Relaxed point defects in Ag2HgGeSe2S2 (C2)

Each is one defect in a periodic cell, named by the atoms that it adds and removes. Nearby atoms may have rearranged, and its site needn't be the most stable one. Unless it was free, the lattice is the bulk crystal's, which may come from another functional.

Ge in place of one Se atom (Ag12Ge7Hg6S12Se11), loosely relaxed in r2SCAN+rVV10:
48
Lattice="3.9668 -8.5301 5.2392 3.9668 8.5301 5.2392 -5.0442 0 10.3666" pbc="T T T"
S 0.479 -1.346 1.789
Ge -1.184 -0.093 2.662
Ag 1.449 -2.567 3.668
Ag 1.553 3.105 3.873
Ge -0.094 1.145 4.58
Se 1.878 -1.643 6.089
Se 1.84 4.194 6.193
S -2.056 -1.286 6.869
Ag -0.011 0.043 6.968
S 4.492 1.564 7.088
S 4.329 -4.421 7.239
Ge 2.738 2.701 7.839
Ge 2.66 -3.05 7.885
S 0.979 1.561 8.6
S 0.879 -4.096 8.661
Ag -1.018 -2.407 8.793
Ag -1.037 3.092 8.831
Ag 5.594 0.304 8.913
Se 3.635 -1.566 9.483
Se -2.91 1.187 9.453
Se 3.588 4.067 9.598
Hg 1.355 5.335 10.195
Hg 1.702 -6.197 10.357
Hg 1.519 -0.38 10.497
Se -0.694 -1.541 11.306
Se -0.694 4.075 11.259
Se 5.768 1.23 11.356
Ag 3.715 -2.511 11.923
Ag -2.657 0.264 11.96
Ag 3.952 3.105 12.051
S 1.866 -4.146 12.28
S 1.993 1.502 12.316
Ge 0.151 -2.986 13.034
Ge 0.234 2.692 12.973
S 4.91 -1.301 13.708
S -1.541 1.557 13.736
S -1.617 -4.141 13.758
Ag 2.925 0.194 14.22
Se 1.095 4.163 14.654
Se 1.045 -1.663 14.833
Hg -1.15 -6.126 15.439
Hg -1.048 -0.285 15.625
Hg -1.051 5.384 15.55
Se 3.282 1.384 16.511
Ag 1.348 3.203 17.078
Ag 1.185 -2.855 17.231
Ge 4.116 -0.117 18.136
S 2.393 -1.356 18.844
